Relaxed structures from a DFT study of S substituting for Si at the coincidence interface of tetragonal MoSi2(110) with bcc Ta(110)

They can include metastable forms and reference structures, such as a clean host or a free molecule. Learned potentials proposed many of the starting structures, and made any amorphous part.

A periodic cell (Mo36SSi71Ta56), relaxed in r2SCAN with the first 32 atoms held:
164
Lattice="-4.5389 7.8367 0 -9.0132 -7.8367 0 0 0 23.0665" pbc="T T T"
Ta -7.262 -4.161 19.727
Ta -6.916 -1.426 19.727
Ta -9.531 -0.243 19.727
Ta -9.186 2.493 19.727
Ta -10.165 -5.786 19.816
Ta -9.807 -2.971 19.803
Ta -4.37 -2.616 19.803
Ta -12.435 -1.868 19.816
Ta -1.448 -0.834 19.837
Ta -4.012 0.199 19.816
Ta -12.077 0.948 19.803
Ta -6.64 1.302 19.803
Ta -3.717 3.084 19.837
Ta -6.282 4.118 19.816
Si -9.293 -4.247 22.044
Si -4.885 -1.34 22.044
Si -11.562 -0.328 22.044
Si -7.155 2.578 22.044
Si -7.066 -5.446 22.104
Si -4.842 -4.059 22.104
Mo -7.089 -2.794 22.148
Si -9.336 -1.528 22.104
Si -7.111 -0.141 22.104
Si -2.608 -0.109 22.122
Mo -9.358 1.125 22.148
Si -2.557 2.359 22.122
Si -4.878 3.809 22.122
Si -4.826 6.277 22.122
Mo -9.31 -6.772 22.207
Mo -11.579 -2.854 22.207
Mo -4.868 1.185 22.207
Mo -7.137 5.104 22.207
Si -8.203 -6.079 1.314
Mo -10.458 -4.77 1.33
Mo -5.955 -4.752 1.296
Si -8.206 -3.464 1.293
Si -10.473 -2.16 1.315
Si -5.973 -2.123 1.293
Mo -12.728 -0.852 1.331
Mo -8.225 -0.835 1.296
Mo -3.72 -0.817 1.327
Si -10.476 0.454 1.294
Si -5.978 0.491 1.309
Si -1.45 0.473 1.325
Si -8.243 1.795 1.294
Si -3.716 1.776 1.326
Mo -5.99 3.102 1.327
Si -8.244 4.41 1.316
Si -3.719 4.392 1.326
Si -5.985 5.694 1.327
Mo -9.334 -6.707 3.589
Si -7.066 -5.398 3.573
Si -9.347 -4.104 3.57
Si -4.843 -4.107 3.573
Mo -11.597 -2.8 3.59
Mo -7.09 -2.794 3.579
Si -9.336 -1.479 3.574
Si -4.831 -1.482 3.573
Si -11.619 -0.188 3.574
Si -7.113 -0.189 3.574
Si -2.594 -0.19 3.57
Mo -9.359 1.125 3.578
Mo -4.851 1.124 3.577
Si -7.101 2.436 3.572
Si -2.568 2.44 3.571
Si -4.864 3.73 3.571
Mo -7.116 5.044 3.589
Si -4.841 6.356 3.574
Si -8.215 -6.065 5.842
Mo -5.957 -4.752 5.848
Si -8.197 -3.435 5.839
Si -10.486 -2.148 5.845
Si -5.975 -2.146 5.847
Mo -12.734 -0.835 5.839
Mo -8.225 -0.835 5.85
Mo -3.709 -0.826 5.836
Si -10.47 0.479 5.847
Si -1.431 0.459 5.822
Si -8.248 1.771 5.847
Si -3.75 1.759 5.769
Mo -5.977 3.085 5.838
Si -8.237 4.396 5.846
Si -3.721 4.41 5.822
Si -6 5.688 5.837
Mo -10.489 -4.768 5.877
Si -5.964 0.479 5.855
Mo -9.351 -6.718 8.078
Si -7.065 -5.427 8.129
Si -9.258 -4.07 8.108
Si -4.836 -4.078 8.132
Mo -11.596 -2.858 8.081
Mo -7.076 -2.779 8.132
Si -9.343 -1.492 8.129
Si -4.841 -1.45 8.103
Si -11.607 -0.2 8.103
Si -7.092 -0.151 8.135
Si -2.563 -0.238 8.088
Mo -9.36 1.125 8.129
Mo -4.83 1.162 8.087
Si -7.106 2.443 8.107
S -2.532 2.451 8.081
Si -4.905 3.786 8.084
Mo -7.129 5.061 8.089
Si -4.847 6.354 8.088
Mo -10.488 -4.807 10.195
Mo -5.96 -4.75 10.338
Mo -12.719 -0.889 10.257
Mo -8.228 -0.831 10.336
Mo -3.723 -0.758 10.265
Mo -5.997 3.144 10.269
Si -8.213 -3.487 10.406
Si -5.974 -2.093 10.398
Si -10.48 0.435 10.393
Si -1.41 0.39 10.402
Si -8.249 1.824 10.397
Si -3.699 4.326 10.38
Si -6.013 5.767 10.373
Si -8.17 -6.207 10.46
Si -10.428 -2.297 10.464
Si -6.025 0.625 10.451
Si -3.783 1.854 10.463
Si -8.291 4.547 10.455
Ta -9.007 -7.762 12.681
Ta -8.669 -4.935 12.684
Ta -11.281 -3.836 12.663
Ta -2.876 -1.752 12.679
Ta -10.928 -1.014 12.691
Ta -5.497 -0.651 12.692
Ta -2.569 1.128 12.666
Ta -5.167 2.166 12.709
Ta -7.777 3.268 12.691
Ta -4.846 5.037 12.655
Ta -5.777 -3.381 12.771
Ta -8.388 -2.202 12.769
Ta -8.045 0.536 12.771
Ta -10.659 1.718 12.77
Ta -10.155 -5.862 15.063
Ta -7.257 -4.189 15.098
Ta -9.843 -3.06 15.103
Ta -4.332 -2.523 15.106
Ta -6.914 -1.394 15.097
Ta -1.441 -0.833 15.093
Ta -9.523 -0.273 15.098
Ta -4.011 0.276 15.069
Ta -12.105 0.859 15.107
Ta -6.605 1.392 15.112
Ta -9.188 2.526 15.099
Ta -3.71 3.086 15.095
Ta -6.282 4.194 15.066
Ta -3.414 5.895 15.064
Ta -8.708 -5.017 17.391
Ta -5.783 -3.352 17.401
Ta -8.393 -2.232 17.399
Ta -2.878 -1.684 17.429
Ta -10.976 -1.1 17.392
Ta -5.467 -0.567 17.393
Ta -0.012 0.017 17.43
Ta -8.052 0.566 17.4
Ta -2.58 1.126 17.403
Ta -10.663 1.687 17.4
Ta -5.148 2.235 17.431
Ta -7.738 3.353 17.393
Ta -2.282 3.936 17.43
Ta -4.849 5.044 17.404

A slab (Mo36SSi71Ta56), relaxed in r2SCAN with the first 32 atoms held:
164
Lattice="-4.5389 7.8367 0 -9.0132 -7.8367 0 0 0 33.63" pbc="T T F"
Ta -7.262 -4.16 13.429
Ta -6.917 -1.425 13.429
Ta -9.532 -0.241 13.429
Ta -9.186 2.494 13.429
Ta -10.166 -5.785 13.518
Ta -9.808 -2.969 13.505
Ta -4.371 -2.615 13.505
Ta -12.436 -1.866 13.518
Ta -1.448 -0.833 13.539
Ta -4.013 0.201 13.518
Ta -12.078 0.949 13.505
Ta -6.64 1.304 13.505
Ta -3.718 3.086 13.539
Ta -6.283 4.119 13.518
Si -9.293 -4.246 15.746
Si -4.886 -1.339 15.746
Si -11.563 -0.327 15.746
Si -7.155 2.58 15.746
Si -7.067 -5.445 15.807
Si -4.843 -4.058 15.807
Mo -7.089 -2.792 15.85
Si -9.337 -1.526 15.807
Si -7.112 -0.139 15.807
Si -2.609 -0.108 15.824
Mo -9.359 1.126 15.85
Si -2.557 2.36 15.824
Si -4.878 3.811 15.824
Si -4.827 6.279 15.824
Mo -9.31 -6.771 15.909
Mo -11.58 -2.852 15.909
Mo -4.868 1.186 15.909
Mo -7.138 5.105 15.909
S -1.448 -0.833 4.81
Ta -2.571 1.104 6.434
Ta -4.865 5.067 6.434
Ta -8.691 -5 6.516
Ta -5.796 -3.351 6.503
Ta -8.376 -2.231 6.5
Ta -2.996 -1.725 6.454
Ta -10.933 -1.127 6.516
Ta -5.516 -0.538 6.516
Ta -13.453 0.06 6.454
Ta -8.073 0.565 6.5
Ta -10.653 1.685 6.503
Ta -5.142 2.261 6.46
Ta -7.758 3.335 6.516
Ta -2.294 3.91 6.46
Ta -1.448 -0.833 8.745
Ta -4.028 0.294 8.75
Ta -3.718 3.085 8.732
Ta -3.407 5.876 8.75
Ta -7.245 -4.186 8.779
Ta -9.842 -3.078 8.756
Ta -4.357 -2.518 8.796
Ta -6.938 -1.395 8.781
Ta -9.511 -0.271 8.781
Ta -12.092 0.852 8.796
Ta -6.606 1.412 8.756
Ta -1.139 1.965 8.752
Ta -9.204 2.52 8.779
Ta -6.297 4.206 8.752
Ta -8.716 -5.016 11.087
Ta -5.785 -3.347 11.106
Ta -8.404 -2.235 11.104
Ta -2.879 -1.687 11.13
Ta -10.986 -1.105 11.088
Ta -5.463 -0.561 11.088
Ta -0.018 0.022 11.13
Ta -8.045 0.569 11.104
Ta -2.577 1.119 11.105
Ta -10.664 1.681 11.106
Ta -5.133 2.24 11.121
Ta -7.733 3.35 11.086
Ta -2.303 3.931 11.121
Ta -4.858 5.052 11.105
Si -8.205 -6.076 18.089
Mo -10.46 -4.768 18.092
Mo -5.955 -4.751 18.059
Si -8.209 -3.463 18.066
Si -10.475 -2.158 18.089
Si -5.971 -2.121 18.065
Mo -12.73 -0.849 18.092
Mo -8.224 -0.833 18.06
Mo -3.719 -0.816 18.092
Si -10.479 0.455 18.065
Si -5.974 0.492 18.089
Si -1.452 0.476 18.102
Si -8.24 1.797 18.064
Si -3.712 1.777 18.101
Mo -5.988 3.102 18.092
Si -8.243 4.411 18.089
Si -3.722 4.394 18.101
Si -5.982 5.696 18.101
Mo -9.334 -6.71 20.349
Si -7.074 -5.399 20.346
Si -4.839 -4.105 20.343
Mo -11.604 -2.792 20.349
Mo -7.09 -2.792 20.339
Si -9.341 -1.48 20.344
Si -7.108 -0.187 20.343
Mo -9.36 1.125 20.336
Si -7.098 2.437 20.345
Mo -7.115 5.046 20.349
Si -9.352 -4.105 20.352
Si -4.827 -1.479 20.35
Si -11.623 -0.185 20.351
Si -2.589 -0.185 20.353
Mo -4.845 1.125 20.35
Si -2.575 2.439 20.356
Si -4.859 3.733 20.351
Si -4.845 6.358 20.355
Si -8.22 -6.064 22.638
Mo -10.476 -4.744 22.602
Mo -5.952 -4.75 22.596
Si -8.209 -3.441 22.61
Si -10.487 -2.144 22.615
Si -5.969 -2.144 22.613
Mo -12.738 -0.84 22.601
Mo -8.225 -0.833 22.602
Mo -3.702 -0.829 22.61
Si -10.481 0.477 22.607
Si -5.963 0.477 22.611
Si -1.441 0.48 22.613
Si -8.243 1.773 22.605
Si -3.716 1.776 22.623
Mo -5.977 3.084 22.595
Si -8.232 4.397 22.607
Si -3.713 4.396 22.616
Si -5.986 5.698 22.622
Mo -9.304 -6.69 24.814
Mo -11.609 -2.795 24.849
Mo -9.358 1.121 24.847
Mo -4.857 1.129 24.842
Mo -7.113 5.032 24.838
Si -7.068 -5.393 24.891
Si -9.368 -4.111 24.9
Si -4.836 -4.1 24.883
Mo -7.083 -2.782 24.851
Si -9.342 -1.482 24.894
Si -4.802 -1.466 24.9
Si -11.638 -0.195 24.901
Si -7.109 -0.19 24.899
Si -2.57 -0.175 24.928
Si -7.098 2.435 24.869
Si -2.558 2.41 24.924
Si -4.857 3.733 24.88
Si -4.859 6.388 24.927
Mo -5.95 -4.732 27.033
Mo -5.997 3.073 27.007
Si -8.236 -6.068 27.09
Mo -10.503 -4.758 27.071
Si -8.19 -3.453 27.099
Si -10.544 -2.18 27.098
Si -5.932 -2.122 27.102
Mo -12.755 -0.857 27.076
Mo -8.233 -0.854 27.051
Mo -3.665 -0.81 27.055
Si -10.47 0.503 27.107
Si -5.945 0.497 27.12
Si -8.258 1.766 27.113
Si -3.771 1.795 27.134
Si -8.201 4.405 27.116
Si -3.751 4.373 27.109
Si -5.996 5.644 27.132

A slab (Mo36SSi71Ta56), relaxed in r2SCAN with the first 32 atoms held:
164
Lattice="-4.5389 7.8367 0 -9.0132 -7.8367 0 0 0 33.63" pbc="T T F"
Ta -7.262 -4.16 13.429
Ta -6.917 -1.425 13.429
Ta -9.532 -0.241 13.429
Ta -9.186 2.494 13.429
Ta -10.166 -5.785 13.518
Ta -9.808 -2.969 13.505
Ta -4.371 -2.615 13.505
Ta -12.436 -1.866 13.518
Ta -1.448 -0.833 13.539
Ta -4.013 0.201 13.518
Ta -12.078 0.949 13.505
Ta -6.64 1.304 13.505
Ta -3.718 3.086 13.539
Ta -6.283 4.119 13.518
Si -9.293 -4.246 15.746
Si -4.886 -1.339 15.746
Si -11.563 -0.327 15.746
Si -7.155 2.58 15.746
Si -7.067 -5.445 15.807
Si -4.843 -4.058 15.807
Mo -7.089 -2.792 15.85
Si -9.337 -1.526 15.807
Si -7.112 -0.139 15.807
Si -2.609 -0.108 15.824
Mo -9.359 1.126 15.85
Si -2.557 2.36 15.824
Si -4.878 3.811 15.824
Si -4.827 6.279 15.824
Mo -9.31 -6.771 15.909
Mo -11.58 -2.852 15.909
Mo -4.868 1.186 15.909
Mo -7.138 5.105 15.909
Ta -8.697 -5.039 6.498
Ta -5.798 -3.35 6.491
Ta -8.382 -2.234 6.491
Ta -2.896 -1.663 6.495
Ta -10.967 -1.12 6.498
Ta -5.482 -0.545 6.498
Ta -8.067 0.569 6.491
Ta -2.583 1.127 6.505
Ta -10.651 1.684 6.491
Ta -5.166 2.255 6.495
Ta -7.752 3.373 6.498
Ta -2.27 3.916 6.495
Ta -4.853 5.045 6.505
Ta -4.539 7.835 6.495
Ta -10.146 -5.874 8.774
Ta -7.247 -4.191 8.76
Ta -9.834 -3.075 8.763
Ta -4.346 -2.509 8.763
Ta -12.416 -1.955 8.774
Ta -6.932 -1.393 8.76
Ta -1.448 -0.833 8.776
Ta -9.517 -0.272 8.76
Ta -4.033 0.29 8.774
Ta -12.103 0.844 8.764
Ta -6.615 1.409 8.763
Ta -9.202 2.525 8.76
Ta -3.718 3.086 8.776
Ta -6.302 4.208 8.774
Ta -8.708 -5.015 11.094
Ta -5.781 -3.348 11.096
Ta -8.399 -2.236 11.096
Ta -2.878 -1.686 11.132
Ta -10.978 -1.096 11.094
Ta -5.471 -0.569 11.094
Ta -0.019 0.021 11.132
Ta -8.05 0.57 11.096
Ta -2.583 1.127 11.113
Ta -10.668 1.683 11.096
Ta -5.147 2.232 11.132
Ta -7.741 3.349 11.094
Ta -2.288 3.939 11.132
Ta -4.853 5.045 11.113
Si -8.206 -6.077 18.09
Mo -10.461 -4.768 18.091
Mo -5.955 -4.751 18.059
Si -8.21 -3.464 18.066
Si -10.475 -2.158 18.09
Si -5.971 -2.121 18.066
Mo -12.73 -0.85 18.091
Mo -8.225 -0.833 18.059
Mo -3.719 -0.816 18.093
Si -10.479 0.455 18.066
Si -5.974 0.492 18.09
Si -1.452 0.476 18.103
Si -8.241 1.797 18.064
Si -3.713 1.777 18.102
Mo -5.988 3.102 18.092
Si -8.243 4.411 18.088
Si -3.722 4.394 18.102
Si -5.982 5.696 18.101
Mo -9.336 -6.711 20.349
Si -7.075 -5.4 20.344
Si -4.838 -4.104 20.337
Mo -11.604 -2.793 20.349
Mo -7.091 -2.793 20.338
Si -9.343 -1.48 20.344
Si -7.109 -0.188 20.343
Mo -9.362 1.125 20.336
Si -7.098 2.437 20.345
Mo -7.114 5.046 20.349
Si -9.354 -4.106 20.354
Si -4.826 -1.479 20.351
Si -11.625 -0.186 20.354
Si -2.588 -0.185 20.355
Mo -4.844 1.125 20.35
Si -2.575 2.438 20.358
Si -4.859 3.732 20.352
Si -4.845 6.358 20.358
Si -8.226 -6.068 22.633
Mo -10.477 -4.747 22.608
Mo -5.951 -4.75 22.588
Si -8.214 -3.441 22.61
Si -10.489 -2.145 22.617
Si -5.971 -2.144 22.607
Mo -12.74 -0.84 22.608
Mo -8.227 -0.834 22.599
Mo -3.702 -0.83 22.611
Si -10.482 0.474 22.609
Si -5.963 0.476 22.61
Si -1.446 0.478 22.622
Si -8.242 1.773 22.603
Si -3.716 1.776 22.626
Mo -5.978 3.084 22.594
Si -8.232 4.398 22.605
Si -3.714 4.395 22.615
Si -5.985 5.697 22.625
Mo -9.293 -6.686 24.823
Si -7.051 -5.385 24.834
Mo -11.611 -2.795 24.847
Mo -7.092 -2.786 24.843
Mo -9.356 1.12 24.848
Mo -4.859 1.129 24.838
Mo -7.114 5.029 24.834
Si -9.374 -4.11 24.916
Si -4.833 -4.099 24.877
Si -9.352 -1.488 24.9
Si -4.814 -1.472 24.886
Si -11.637 -0.2 24.916
Si -7.11 -0.191 24.891
Si -7.092 2.436 24.873
Si -2.559 2.406 24.943
Si -4.853 3.735 24.877
Si -4.863 6.388 24.943
Si -2.576 -0.178 24.955
Si -8.136 -6.011 27.038
Mo -5.942 -4.737 27.017
Mo -8.233 -0.847 27.041
Mo -5.973 3.088 27.016
Mo -10.49 -4.806 27.115
Si -8.184 -3.415 27.11
Si -10.569 -2.194 27.127
Si -5.949 -2.138 27.082
Mo -12.793 -0.82 27.117
Mo -3.735 -0.85 27.057
Si -10.441 0.486 27.115
Si -5.963 0.51 27.111
Si -8.246 1.778 27.105
Si -8.191 4.387 27.107
Si -3.732 4.385 27.08
Si -6.044 5.689 27.145
Si -3.759 1.73 27.15
S -9.398 -6.75 28.572
